Relaxed structures from a DFT study of these cases:
- the reaction Ir(acac)2* + Hacac(g) → Ir(acac)3* + 0.5 H2(g) at the added Ir atom (originally bonded to 3 Ir) on Ir(111) with an adatom
- the reaction Ir(acac)3* → Ir(acac)3(g) at the added Ir atom (originally bonded to 3 Ir) on Ir(111) with an adatom
- the reaction Ir* + 3 Hacac(g) → Ir(acac)3(g) + 1.5 H2(g) at the added Ir atom (originally bonded to 3 Ir) on Ir(111) with an adatom
- the etch reaction Ir(s) + 3 Hacac(g) → Ir(acac)3(g) + 1.5 H2(g) of bulk Ir (Fm-3m)
- the added Ir atom (originally bonded to 3 Ir) carrying 3 acac on Ir(111) with an adatom
- the added Ir atom (originally bonded to 3 Ir) carrying 2 acac on Ir(111) with an adatom

They can include metastable forms and reference structures, such as a clean host or a free molecule. Learned potentials proposed many of the starting structures, and made any amorphous part.

A slab (C15H21Ir76O6), relaxed in r2SCAN+rVV10 with the first 25 atoms held:
118
Lattice="13.5546 0 0 6.7773 11.7386 0 0 0 25" pbc="T T F"
Ir 1.356 0.783 6
Ir 4.066 0.783 6
Ir 6.777 0.783 6
Ir 9.488 0.783 6
Ir 12.199 0.783 6
Ir 2.711 3.13 6
Ir 5.422 3.13 6
Ir 8.133 3.13 6
Ir 10.844 3.13 6
Ir 13.555 3.13 6
Ir 4.066 5.478 6
Ir 6.777 5.478 6
Ir 9.488 5.478 6
Ir 12.199 5.478 6
Ir 14.91 5.478 6
Ir 5.422 7.826 6
Ir 8.133 7.826 6
Ir 10.844 7.826 6
Ir 13.555 7.826 6
Ir 16.265 7.826 6
Ir 6.777 10.173 6
Ir 9.488 10.173 6
Ir 12.199 10.173 6
Ir 14.91 10.173 6
Ir 17.621 10.173 6
Ir 2.725 1.568 8.141
Ir 13.558 1.558 8.129
Ir 12.2 3.92 8.124
Ir 14.935 3.924 8.137
Ir 8.128 6.269 8.149
Ir 14.908 8.596 8.136
Ir 10.836 10.947 8.147
Ir 13.541 10.953 8.135
Ir 16.264 10.959 8.131
Ir 18.975 10.956 8.137
Ir 5.429 1.574 8.157
Ir 8.122 1.57 8.169
Ir 10.817 1.579 8.178
Ir 4.107 3.933 8.174
Ir 6.773 3.905 8.153
Ir 9.482 3.905 8.16
Ir 5.431 6.245 8.227
Ir 10.848 6.283 8.178
Ir 13.545 6.272 8.17
Ir 16.307 6.268 8.194
Ir 6.773 8.613 8.151
Ir 9.462 8.605 8.19
Ir 12.183 8.586 8.187
Ir 17.628 8.601 8.167
Ir 8.134 10.931 8.153
Ir 10.826 -0.001 10.278
Ir 13.555 0.039 10.278
Ir 4.043 2.335 10.303
Ir 6.754 2.312 10.348
Ir 12.223 2.346 10.285
Ir 1.358 2.352 10.289
Ir 2.724 4.677 10.311
Ir 8.162 4.711 10.254
Ir 10.902 4.653 10.272
Ir 13.595 4.668 10.284
Ir 9.497 7.032 10.333
Ir 6.805 7.063 10.328
Ir 14.923 7.055 10.294
Ir 10.83 9.424 10.309
Ir 13.558 9.393 10.296
Ir 16.217 9.405 10.289
Ir 18.953 9.431 10.303
Ir 9.487 11.737 10.298
Ir 12.188 11.718 10.292
Ir 14.905 11.687 10.284
Ir 9.488 2.33 10.371
Ir 17.616 7.055 10.388
Ir 5.501 4.653 10.505
Ir 12.209 7.03 10.452
Ir 8.071 9.424 10.461
O 7.892 4.837 12.28
C 5.71 9.303 12.339
C 6.768 2.777 12.389
C 6.551 4.314 12.4
C 7.223 8.969 12.395
O 9.152 2.299 12.471
O 17.776 7.388 12.48
O 7.272 7.541 12.472
C 12.221 6.888 12.691
Ir 8.975 6.511 12.788
H 19.11 10.273 12.82
H 5.927 2.313 12.912
H 13.285 7.004 12.886
C 8.042 2.353 13.031
H 13.662 4.622 12.985
C 4.851 8.307 13.034
C 11.735 5.57 13.067
H 13.106 9.368 13.124
O 10.511 5.271 13.173
C 11.447 8.011 13.175
H 12.302 3.538 13.399
O 10.197 7.985 13.361
H 8.991 9.68 13.446
C 12.713 4.539 13.522
C 7.912 9.704 13.527
H 11.545 10.117 13.539
H 7.59 10.747 13.499
C 5.868 4.854 13.628
H 5.781 5.934 13.563
H 4.869 4.427 13.72
C 12.165 9.23 13.661
H 7.449 0.963 14.494
C 7.993 1.914 14.46
H 6.451 4.608 14.527
C 18.273 8.405 14.521
H 7.628 9.27 14.496
H 12.914 4.718 14.586
H 12.385 9.093 14.727
H 17.966 9.416 14.798
H 8.995 1.772 14.859
H 17.56 7.673 14.896
H 5.698 8.234 14.975
H 7.426 2.623 15.066

A slab (C15H21Ir76O6), relaxed in r2SCAN+rVV10 with the first 25 atoms held:
118
Lattice="13.5546 0 0 6.7773 11.7386 0 0 0 25" pbc="T T F"
Ir 1.356 0.783 6
Ir 4.066 0.783 6
Ir 6.777 0.783 6
Ir 9.488 0.783 6
Ir 12.199 0.783 6
Ir 2.711 3.13 6
Ir 5.422 3.13 6
Ir 8.133 3.13 6
Ir 10.844 3.13 6
Ir 13.555 3.13 6
Ir 4.066 5.478 6
Ir 6.777 5.478 6
Ir 9.488 5.478 6
Ir 12.199 5.478 6
Ir 14.91 5.478 6
Ir 5.422 7.826 6
Ir 8.133 7.826 6
Ir 10.844 7.826 6
Ir 13.555 7.826 6
Ir 16.265 7.826 6
Ir 6.777 10.173 6
Ir 9.488 10.173 6
Ir 12.199 10.173 6
Ir 14.91 10.173 6
Ir 17.621 10.173 6
Ir 13.557 1.544 8.135
Ir 2.711 1.555 8.132
Ir 10.846 1.558 8.13
Ir 9.475 3.916 8.14
Ir 12.2 3.915 8.126
Ir 14.917 3.915 8.124
Ir 8.14 6.269 8.148
Ir 14.908 8.605 8.136
Ir 10.835 10.945 8.143
Ir 13.544 10.959 8.145
Ir 16.265 10.96 8.139
Ir 5.434 1.574 8.176
Ir 8.111 1.574 8.168
Ir 4.081 3.921 8.155
Ir 6.77 3.909 8.174
Ir 5.436 6.269 8.21
Ir 10.855 6.281 8.177
Ir 13.544 6.271 8.163
Ir 16.297 6.273 8.176
Ir 6.776 8.612 8.156
Ir 9.466 8.604 8.195
Ir 12.187 8.59 8.182
Ir 17.629 8.608 8.166
Ir 8.132 10.92 8.161
Ir 18.978 10.939 8.155
Ir 10.83 0.006 10.288
Ir 13.555 0.019 10.292
Ir 1.355 2.347 10.283
Ir 4.017 2.31 10.29
Ir 9.527 2.322 10.28
Ir 12.207 2.335 10.284
Ir 10.877 4.647 10.274
Ir 5.39 4.691 10.334
Ir 8.154 4.689 10.291
Ir 13.563 4.663 10.276
Ir 16.227 4.676 10.287
Ir 6.83 7.034 10.333
Ir 9.521 7.016 10.329
Ir 14.927 7.056 10.284
Ir 10.841 9.422 10.306
Ir 13.564 9.406 10.294
Ir 16.216 9.413 10.289
Ir 18.959 9.403 10.336
Ir 9.482 11.728 10.298
Ir 12.187 11.721 10.301
Ir 14.908 11.722 10.296
Ir 6.772 2.336 10.415
Ir 12.23 7.042 10.444
Ir 17.607 7.063 10.365
Ir 8.076 9.397 10.467
C 7.296 8.875 12.408
C 5.769 9.144 12.357
O 5.219 4.517 12.463
O 7.949 4.812 12.545
O 4.254 7.251 12.458
O 7.413 7.442 12.476
C 6.806 2.735 12.623
C 12.38 7.077 12.685
C 5.501 3.346 12.832
C 7.994 3.544 12.8
Ir 9.185 6.478 12.83
H 13.436 7.288 12.83
H 19.12 10.082 12.882
H 10.107 3.237 13.014
H 13.994 4.956 12.998
C 4.976 8.077 13.037
H 6.905 1.754 13.08
C 12.01 5.757 13.135
C 11.53 8.16 13.128
H 13.097 9.623 13.102
O 10.814 5.379 13.293
O 10.28 8.056 13.301
H 3.491 2.944 13.434
H 9.026 9.712 13.437
H 4.57 1.521 13.473
H 9.094 1.854 13.506
C 9.172 2.939 13.483
H 12.743 3.777 13.478
C 7.951 9.647 13.538
H 11.483 10.268 13.484
H 7.549 10.662 13.527
C 13.076 4.809 13.573
C 12.158 9.424 13.621
C 4.499 2.594 13.655
H 9.19 3.328 14.511
C 5.042 7.974 14.527
H 7.719 9.183 14.506
H 13.301 5.018 14.627
H 4.719 2.777 14.714
H 12.366 9.302 14.691
H 6.014 7.538 14.778
H 4.253 7.323 14.9
H 18.546 8.958 14.993

A slab (C15H21Ir76O6), relaxed in r2SCAN+rVV10 with the first 25 atoms held:
118
Lattice="13.5546 0 0 6.7773 11.7386 0 0 0 25" pbc="T T F"
Ir 1.356 0.783 6
Ir 4.066 0.783 6
Ir 6.777 0.783 6
Ir 9.488 0.783 6
Ir 12.199 0.783 6
Ir 2.711 3.13 6
Ir 5.422 3.13 6
Ir 8.133 3.13 6
Ir 10.844 3.13 6
Ir 13.555 3.13 6
Ir 4.066 5.478 6
Ir 6.777 5.478 6
Ir 9.488 5.478 6
Ir 12.199 5.478 6
Ir 14.91 5.478 6
Ir 5.422 7.826 6
Ir 8.133 7.826 6
Ir 10.844 7.826 6
Ir 13.555 7.826 6
Ir 16.265 7.826 6
Ir 6.777 10.173 6
Ir 9.488 10.173 6
Ir 12.199 10.173 6
Ir 14.91 10.173 6
Ir 17.621 10.173 6
Ir 2.725 1.568 8.141
Ir 13.559 1.559 8.129
Ir 12.2 3.921 8.124
Ir 14.936 3.925 8.136
Ir 8.13 6.27 8.146
Ir 14.907 8.594 8.135
Ir 10.836 10.947 8.147
Ir 13.541 10.952 8.134
Ir 16.264 10.96 8.128
Ir 18.974 10.952 8.141
Ir 5.429 1.574 8.156
Ir 8.121 1.57 8.169
Ir 10.815 1.583 8.173
Ir 4.107 3.932 8.172
Ir 6.773 3.905 8.152
Ir 9.481 3.908 8.16
Ir 5.434 6.249 8.228
Ir 10.849 6.283 8.178
Ir 13.545 6.269 8.167
Ir 16.31 6.269 8.198
Ir 6.771 8.614 8.159
Ir 9.464 8.604 8.187
Ir 12.183 8.584 8.186
Ir 17.63 8.596 8.168
Ir 8.133 10.932 8.152
Ir 2.71 0 10.298
Ir 10.823 0.013 10.273
Ir 13.557 0.045 10.278
Ir 4.046 2.334 10.302
Ir 12.222 2.348 10.283
Ir 1.36 2.353 10.288
Ir 2.725 4.675 10.312
Ir 8.16 4.714 10.251
Ir 10.902 4.654 10.272
Ir 13.596 4.668 10.283
Ir 9.503 7.032 10.332
Ir 6.807 7.068 10.33
Ir 14.925 7.053 10.293
Ir 10.829 9.424 10.309
Ir 13.557 9.39 10.296
Ir 16.203 9.404 10.277
Ir 18.937 9.457 10.326
Ir 12.188 11.718 10.29
Ir 14.903 11.691 10.282
Ir 6.753 2.31 10.351
Ir 9.484 2.334 10.37
Ir 4.077 7.035 10.391
Ir 8.081 9.422 10.448
Ir 5.501 4.654 10.495
Ir 12.213 7.027 10.451
O 7.886 4.844 12.273
C 6.768 2.786 12.39
C 6.543 4.323 12.395
C 7.259 8.953 12.404
C 5.812 9.4 12.41
O 9.153 2.307 12.469
O 4.389 7.409 12.456
O 7.283 7.538 12.458
C 12.242 6.839 12.685
C 18.169 8.65 12.703
Ir 8.984 6.501 12.784
H 19.284 10.409 12.807
H 5.933 2.319 12.919
H 13.307 6.938 12.88
C 8.047 2.383 13.037
H 13.656 4.558 12.994
C 11.738 5.526 13.061
H 16.1 9.03 13.126
H 13.145 9.314 13.119
O 10.509 5.246 13.169
C 11.483 7.965 13.183
H 12.28 3.488 13.391
O 10.234 7.95 13.37
H 9.068 9.626 13.421
H 17.16 10.444 13.399
C 12.701 4.484 13.521
H 5.688 5.953 13.49
C 17.083 9.359 13.469
C 7.994 9.667 13.524
H 7.693 10.715 13.516
C 5.845 4.883 13.604
H 11.597 10.065 13.577
H 4.873 4.403 13.725
C 12.215 9.173 13.674
C 8.013 2.004 14.482
H 6.448 4.706 14.505
H 17.193 9.062 14.519
H 7.708 9.222 14.488
H 7.452 1.067 14.57
H 12.892 4.656 14.588
H 12.458 9.02 14.732
H 9.018 1.864 14.873
H 7.468 2.751 15.063

A molecule (C15H21IrO6), relaxed in r2SCAN+rVV10:
43
C15H21IrO6
Ir 0 0 -0.001
O 0.775 1.232 -1.378
C 1.069 0.825 -2.551
C 1.637 1.893 -3.439
C 0.913 -0.475 -3.045
C 0.406 -1.593 -2.371
C 0.317 -2.911 -3.085
O -0.015 -1.628 -1.168
H 1.852 1.525 -4.44
H 2.554 2.281 -2.992
H 0.934 2.725 -3.501
H 1.221 -0.636 -4.068
H -0.728 -3.224 -3.13
H 0.854 -3.67 -2.513
H 0.722 -2.862 -4.093
O -1.841 0.388 -0.689
C -2.521 1.379 -0.262
C -3.875 1.506 -0.898
C -2.122 2.308 0.706
C -0.908 2.353 1.401
C -0.666 3.446 2.401
O 0.07 1.544 1.274
H -4.427 2.364 -0.523
H -4.447 0.596 -0.708
H -3.76 1.592 -1.98
H -2.836 3.084 0.944
H -1.54 4.077 2.541
H 0.17 4.062 2.063
H -0.375 3.007 3.356
O -0.874 -1.124 1.409
C -0.188 -1.783 2.259
C -1.02 -2.563 3.236
C 1.208 -1.837 2.342
C 2.141 -1.186 1.527
C 3.608 -1.371 1.785
O 1.883 -0.41 0.548
H -0.412 -3.089 3.967
H -1.633 -3.283 2.691
H -1.704 -1.886 3.75
H 1.614 -2.455 3.131
H 4.094 -1.722 0.874
H 3.799 -2.074 2.592
H 4.053 -0.406 2.034
